Relaxed structures: P4mm BaTiO3(100) on P42/mnm GeO2(100)

3 cells of BaTiO3(100) on 4 of GeO2(100), with [011] along [001]; the film is strained by +3.8% and +1.2% in the plane and −1.3% along its normal. The learned potential PET-MAD placed the film on the substrate, for up to three pairs of terminations. DFT then relaxed up to 6 Å on each side of the interface, with the rest of the substrate held and the rest of the film rigid, and the same atoms of each slab alone.

The strained slab of P4mm BaTiO3(100) alone (15 Ba, 45 O and 15 Ti atoms), relaxed in r2SCAN+rVV10:
75
Lattice="-5.7505 0 0 -2.8753 -8.7991 0 0 0 30.72" pbc="T T F"
O -2.968 -8.439 6.581
O -5.843 -8.288 6.581
O -5.843 -5.506 6.581
O -2.968 -5.355 6.581
O -2.968 -2.573 6.581
O -5.843 -2.422 6.581
Ti -4.704 -6.897 6.689
Ti -1.829 -3.964 6.689
Ti -4.704 -1.031 6.689
Ba -7.476 -6.896 8.437
Ba -4.6 -3.963 8.437
Ba -1.725 -1.03 8.437
O -4.478 -6.897 8.537
O -1.602 -3.964 8.537
O -4.478 -1.031 8.537
O -3.038 -8.428 10.495
O -5.914 -8.299 10.495
Ti -4.726 -6.897 10.513
O -5.913 -5.494 10.495
O -3.039 -5.365 10.495
Ti -1.851 -3.963 10.513
O -3.038 -2.561 10.495
O -5.914 -2.432 10.495
Ti -4.726 -1.03 10.513
Ba -7.493 -6.895 12.444
O -4.489 -6.898 12.45
Ba -4.617 -3.962 12.444
O -1.613 -3.965 12.45
O -4.489 -1.032 12.45
Ba -1.742 -1.029 12.444
O -3.04 -8.415 14.408
O -5.918 -8.298 14.409
Ti -4.715 -6.906 14.402
O -5.915 -5.482 14.408
O -3.043 -5.365 14.409
Ti -1.839 -3.973 14.402
O -3.04 -2.549 14.408
O -5.918 -2.432 14.409
Ti -4.715 -1.04 14.402
Ba -7.493 -6.895 16.367
O -4.489 -6.898 16.372
Ba -4.617 -3.962 16.367
O -1.613 -3.965 16.372
O -4.489 -1.032 16.372
Ba -1.742 -1.029 16.367
O -3.04 -8.415 18.331
O -5.918 -8.298 18.332
Ti -4.715 -6.906 18.325
O -5.915 -5.482 18.331
O -3.043 -5.365 18.332
Ti -1.839 -3.973 18.325
O -3.04 -2.549 18.331
O -5.918 -2.432 18.332
Ti -4.715 -1.04 18.325
Ba -7.495 -6.9 20.262
O -4.481 -6.898 20.273
Ba -4.62 -3.967 20.262
O -1.606 -3.965 20.273
O -4.481 -1.032 20.273
Ba -1.745 -1.034 20.262
O -3.069 -8.419 22.267
O -5.944 -8.313 22.266
Ti -4.697 -6.899 22.281
O -5.944 -5.486 22.267
O -3.069 -5.38 22.266
Ti -1.822 -3.966 22.281
O -3.069 -2.553 22.267
O -5.944 -2.447 22.266
Ti -4.697 -1.033 22.281
Ba -7.512 -6.896 24.078
O -4.47 -6.9 24.148
Ba -4.636 -3.962 24.078
O -1.595 -3.967 24.148
O -4.47 -1.034 24.148
Ba -1.761 -1.03 24.078

The interface (15 Ba, 32 Ge, 109 O and 15 Ti atoms), relaxed in r2SCAN+rVV10:
171
Lattice="-5.7505 0 0 -2.8753 -8.7991 0 0 0 51.2" pbc="T T F"
O -5.751 -7.196 6.756
O -2.876 -7.196 6.756
O -5.751 -2.797 6.756
O -2.876 -2.797 6.756
Ge -7.189 -6.675 7.728
Ge -4.314 -6.675 7.728
Ge -4.314 -2.275 7.728
Ge -1.438 -2.275 7.728
O -5.75 -5.596 8.499
O -2.875 -5.596 8.499
O -5.75 -1.196 8.499
O -2.875 -1.196 8.499
O -7.188 -7.876 9.113
O -4.313 -7.876 9.113
O -4.313 -3.476 9.113
O -1.438 -3.476 9.113
Ge -5.75 -8.797 9.927
Ge -2.875 -8.797 9.927
Ge -5.75 -4.397 9.927
Ge -2.875 -4.397 9.927
O -7.188 -5.254 10.771
O -4.312 -5.254 10.771
O -4.312 -0.855 10.771
O -1.437 -0.855 10.771
O -5.751 -7.454 11.279
O -2.875 -7.454 11.279
O -5.751 -3.055 11.279
O -2.875 -3.055 11.279
Ge -7.188 -6.599 12.13
Ge -4.313 -6.599 12.13
Ge -4.313 -2.2 12.13
Ge -1.438 -2.2 12.13
O -5.75 -5.744 12.985
O -2.875 -5.744 12.985
O -5.75 -1.344 12.985
O -2.875 -1.344 12.985
O -7.188 -7.943 13.474
O -4.313 -7.943 13.474
O -4.313 -3.544 13.474
O -1.438 -3.544 13.474
Ge -5.75 -4.4 14.329
Ge -2.875 -4.4 14.329
Ge -2.875 0 14.329
Ge 0 0 14.329
O -7.188 -5.255 15.185
O -4.313 -5.255 15.185
O -4.313 -0.856 15.185
O -1.438 -0.856 15.185
O -5.75 -7.455 15.674
O -2.875 -7.455 15.674
O -5.75 -3.055 15.674
O -2.875 -3.055 15.674
Ge -7.188 -6.599 16.529
Ge -4.313 -6.599 16.529
Ge -4.313 -2.2 16.529
Ge -1.438 -2.2 16.529
O -5.75 -5.744 17.385
O -2.875 -5.744 17.385
O -5.75 -1.344 17.385
O -2.875 -1.344 17.385
O -7.188 -7.943 17.873
O -4.313 -7.943 17.873
O -4.313 -3.544 17.873
O -1.438 -3.544 17.873
Ge -5.75 -4.4 18.729
Ge -2.875 -4.4 18.729
Ge -2.875 0 18.729
Ge 0 0 18.729
O -7.189 -5.253 19.591
O -4.313 -5.253 19.591
O -4.311 -0.857 19.588
O -1.44 -0.856 19.588
O -5.75 -7.455 20.098
O -2.875 -7.459 20.103
O -5.751 -3.064 20.099
O -2.875 -3.061 20.1
Ge -7.183 -6.593 20.934
Ge -4.317 -6.593 20.935
Ge -4.312 -2.199 20.931
Ge -1.439 -2.198 20.932
O -5.749 -5.676 21.781
O -2.874 -5.686 21.769
O -5.751 -1.284 21.75
O -2.876 -1.283 21.774
O -7.184 -7.796 22.373
O -4.319 -7.796 22.374
O -4.31 -3.399 22.375
O -1.44 -3.398 22.379
Ge -2.873 -4.485 23.131
Ge -5.749 -4.443 23.147
Ge -5.754 -0.052 23.089
Ge -2.881 -0.09 23.16
O -7.185 -4.988 24.145
O -4.348 -0.599 24.123
O -1.415 -0.604 24.117
O -4.313 -4.974 24.152
O -2.881 -6.4 26.828
Ba -5.911 -6.302 26.795
O -5.753 -3.39 26.814
Ba -3.034 -3.429 26.832
Ba -5.904 -0.505 26.818
O -2.881 -0.459 26.851
O -7.221 -7.854 28.729
O -4.347 -7.768 28.728
Ti -3.091 -6.374 28.656
O -4.33 -4.93 28.686
O -7.205 -4.831 28.683
Ti -5.962 -3.407 28.659
O -1.463 -2.003 28.712
O -4.336 -1.904 28.713
Ti -3.094 -0.467 28.666
Ba -5.885 -6.345 30.684
O -2.883 -6.34 30.717
O -5.76 -3.421 30.711
Ba -3.009 -3.42 30.683
Ba -5.885 -0.486 30.691
O -2.88 -0.483 30.724
O -7.186 -7.865 32.641
O -4.315 -7.748 32.641
Ti -3.111 -6.357 32.634
O -4.311 -4.932 32.641
O -7.19 -4.815 32.641
Ti -5.986 -3.424 32.634
O -1.436 -1.999 32.641
O -4.315 -1.882 32.641
Ti -3.111 -0.491 32.634
Ba -5.889 -6.345 34.599
O -2.885 -6.349 34.605
O -5.76 -3.416 34.605
Ba -3.014 -3.412 34.599
Ba -5.889 -0.479 34.599
O -2.885 -0.483 34.605
O -7.186 -7.865 36.563
O -4.315 -7.748 36.564
Ti -3.111 -6.357 36.557
O -4.311 -4.932 36.563
O -7.19 -4.815 36.564
Ti -5.986 -3.424 36.557
O -1.436 -1.999 36.563
O -4.315 -1.882 36.564
Ti -3.111 -0.491 36.557
Ba -5.889 -6.345 38.522
O -2.885 -6.349 38.527
O -5.76 -3.416 38.527
Ba -3.014 -3.412 38.522
Ba -5.889 -0.479 38.522
O -2.885 -0.483 38.527
O -7.182 -7.881 40.477
O -4.305 -7.749 40.477
Ti -3.124 -6.349 40.458
O -4.307 -4.948 40.477
O -7.181 -4.816 40.477
Ti -5.999 -3.416 40.458
O -1.432 -2.015 40.477
O -4.305 -1.883 40.477
Ti -3.124 -0.483 40.458
O -2.875 -6.349 42.434
O -5.751 -3.416 42.434
O -2.875 -0.483 42.434
Ba -5.878 -6.347 42.535
Ba -3.002 -3.414 42.535
Ba -5.878 -0.481 42.535
Ti -3.101 -6.347 44.287
Ti -5.976 -3.414 44.287
Ti -3.101 -0.481 44.287
O -7.116 -7.894 44.4
O -4.241 -7.737 44.4
O -4.241 -4.961 44.4
O -7.116 -4.804 44.4
O -1.365 -2.028 44.4
O -4.241 -1.871 44.4

The strained slab of P4mm BaTiO3(100) alone (15 Ba, 45 O and 15 Ti atoms), relaxed in r2SCAN+rVV10:
75
Lattice="-5.7505 0 0 -2.8753 -8.7991 0 0 0 30.72" pbc="T T F"
Ba -5.906 -6.352 6.64
O -2.875 -6.354 6.565
O -5.752 -3.42 6.565
Ba -3.029 -3.42 6.639
Ba -5.906 -0.482 6.639
O -2.875 -0.485 6.566
Ti -3.092 -6.352 8.433
Ti -5.967 -3.418 8.432
Ti -3.093 -0.487 8.433
O -7.215 -7.87 8.453
O -4.34 -7.767 8.454
O -4.34 -4.936 8.452
O -7.216 -4.835 8.453
O -1.465 -2.003 8.452
O -4.341 -1.903 8.452
O -2.883 -6.351 10.441
O -5.758 -3.418 10.441
O -2.883 -0.486 10.441
Ba -5.889 -6.352 10.465
Ba -3.014 -3.42 10.465
Ba -5.89 -0.487 10.465
O -7.187 -7.868 12.393
O -4.315 -7.751 12.393
Ti -3.111 -6.359 12.386
O -4.312 -4.935 12.393
O -7.191 -4.818 12.393
Ti -5.987 -3.426 12.386
O -1.436 -2.002 12.393
O -4.315 -1.885 12.393
Ti -3.111 -0.493 12.386
O -2.885 -6.352 14.357
Ba -5.889 -6.348 14.351
O -5.761 -3.418 14.357
Ba -3.014 -3.415 14.351
Ba -5.889 -0.482 14.351
O -2.885 -0.485 14.357
O -7.187 -7.868 16.315
O -4.315 -7.751 16.316
Ti -3.111 -6.359 16.309
O -4.312 -4.935 16.315
O -7.191 -4.818 16.316
Ti -5.987 -3.426 16.309
O -1.436 -2.002 16.315
O -4.315 -1.885 16.316
Ti -3.111 -0.493 16.309
O -2.885 -6.352 18.28
Ba -5.889 -6.348 18.274
O -5.761 -3.418 18.28
Ba -3.014 -3.415 18.274
Ba -5.889 -0.482 18.274
O -2.885 -0.485 18.28
O -7.183 -7.883 20.229
O -4.306 -7.751 20.229
Ti -3.125 -6.352 20.21
O -4.308 -4.95 20.229
O -7.181 -4.818 20.229
Ti -6 -3.419 20.21
O -1.433 -2.017 20.229
O -4.306 -1.885 20.229
Ti -3.125 -0.486 20.21
O -2.876 -6.352 22.186
O -5.751 -3.418 22.186
O -2.876 -0.485 22.186
Ba -5.878 -6.35 22.288
Ba -3.003 -3.417 22.288
Ba -5.878 -0.484 22.288
Ti -3.102 -6.349 24.039
Ti -5.977 -3.416 24.039
Ti -3.102 -0.483 24.039
O -7.117 -7.897 24.152
O -4.242 -7.739 24.152
O -4.241 -4.964 24.152
O -7.117 -4.806 24.152
O -1.366 -2.031 24.152
O -4.242 -1.873 24.152
